Relaxed crystal structures

MgSiN2 (Pna21), relaxed in PBE:
{"group": "Pna2_1", "cell": {"a": 5.312, "b": 6.5, "c": 5.029}, "sites": [["Mg", "4a", 0.0848, 0.6228, -0.011], ["Si", "4a", 0.0699, 0.1255, 0.0006], ["N", "4a", 0.0483, 0.0954, 0.3474], ["N", "4a", 0.1096, 0.6556, 0.4111]]}

BaSiN2 (Cmce), relaxed in PBE:
{"group": "Cmce", "cell": {"a": 5.643, "b": 11.536, "c": 7.619}, "sites": [["Ba", "8f", 0, 0.3363, 0.0636], ["Si", "8f", 0, 0.0491, 0.1403], ["N", "8f", 0, 0.1011, -0.0811], ["N", "8e", 0.25, 0.0971, 0.25]]}

WSi2N4 (P63/mmc), relaxed in PBE:
{"group": "P6_3/mmc", "cell": {"a": 2.905, "c": 22.008}, "sites": [["W", "2c", "1/3", "2/3", 0.25], ["Si", "4f", "1/3", "2/3", 0.6125], ["N", "4f", "1/3", "2/3", 0.6925], ["N", "4f", "1/3", "2/3", 0.0889]]}

YSi3N5 (P21), relaxed in PBE:
{"group": "P2_1", "cell": {"a": 5.792, "b": 4.905, "c": 8.289, "beta": 111.74}, "sites": [["Y", "2a", 0.4879, 0.97, 0.2127], ["Si", "2a", 0.885, 0.0355, 0.0041], ["Si", "2a", 0.0487, -0.0163, 0.4079], ["Si", "2a", 0.3487, 0.4788, 0.3941], ["N", "2a", 0.147, 0.8838, 1.0003], ["N", "2a", 0.86, 0.9393, 0.1997], ["N", "2a", 0.3589, 0.4339, 0.1944], ["N", "2a", 0.1267, 0.3313, 0.4732], ["N", "2a", 0.3558, 0.8295, 0.4587]]}

SiB3N4 (P-3m1), relaxed in PBE:
{"group": "P-3m1", "cell": {"a": 5.19, "c": 8.242}, "sites": [["Si", "2c", 0, 0, 0.145], ["N", "6i", 0.1758, 0.8242, 0.2236], ["B", "6i", 0.4984, 0.5016, 0.2253], ["N", "2d", "2/3", "1/3", 0.2202]]}

Si2B7N9 (R3m), relaxed in PBE:
{"group": "R3m", "cell": {"a": 7.697, "c": 12.305}, "sites": [["Si", "3a", 0, 0, 0.4068], ["Si", "3a", 0, 0, 0.6021], ["B", "3a", 0, 0, 0.0226], ["B", "18c", 0.3302, 0.0016, 0.0102], ["N", "9b", 0.1109, 0.8891, 0.0232], ["N", "9b", 0.4535, 0.5465, 0.0199], ["N", "9b", 0.7874, 0.2126, -0.0131]]}

SiB4N5 (C2), relaxed in PBE:
{"group": "C2", "cell": {"a": 7.837, "b": 4.421, "c": 12.88, "beta": 99.54}, "sites": [["Si", "4c", 0.1521, 0, 0.0336], ["N", "4c", 0.2218, 0.3671, 0.0566], ["B", "4c", 0.2134, 0.5075, 0.1575], ["N", "4c", 0.2045, 0.8325, 0.1581], ["B", "4c", 0.2169, 0.004, 0.2547], ["N", "4c", 0.2148, 0.3353, 0.2541], ["B", "4c", 0.228, 0.5036, 0.3524], ["N", "4c", 0.23, 0.8359, 0.3529], ["B", "4c", 0.2434, 0.0037, 0.451], ["N", "4c", 0.2422, 0.3359, 0.4507]]}

SiB4N5 (Imm2), relaxed in PBE:
{"group": "Imm2", "cell": {"a": 12.572, "b": 9.718, "c": 4.451}, "sites": [["Si", "4d", 0, 0.1234, 0], ["N", "4d", 0, 0.1789, 0.3694], ["N", "8e", 0.1113, 0.1952, 0.8317], ["B", "8e", 0.1042, 0.2015, 0.5087], ["B", "8e", 0.204, 0.2331, 0.0034], ["N", "8e", 0.2005, 0.2299, 0.3346]]}

HfSi2N4 (I-4), relaxed in PBE:
{"group": "I-4", "cell": {"a": 4.769, "c": 7.421}, "sites": [["Hf", "2a", 0, 0, 0], ["Si", "2b", 0, 0, 0.5], ["Si", "2c", 0, 0.5, 0.25], ["N", "8g", 0.2435, 0.3163, 0.1232]]}

SiB4N5 (Cm), no spin, relaxed in PBE:
{"group": "Cm", "cell": {"a": 8.829, "b": 8.379, "c": 6.804, "beta": 109.06}, "sites": [["Si", "4b", 0, 0.3563, 0], ["B", "4b", 0.8922, 0.2632, 0.5943], ["B", "4b", 0.7994, 0.2511, 0.2062], ["B", "4b", 0.6969, 0.2489, 0.7978], ["B", "4b", 0.5967, 0.2271, 0.4092], ["N", "4b", 0.1786, 0.2696, 0.002], ["N", "4b", 0.0616, 0.2675, 0.6042], ["N", "4b", 0.9623, 0.2878, 0.2197], ["N", "4b", 0.8529, 0.2828, 0.7825], ["N", "4b", 0.7611, 0.2363, 0.4001]]}
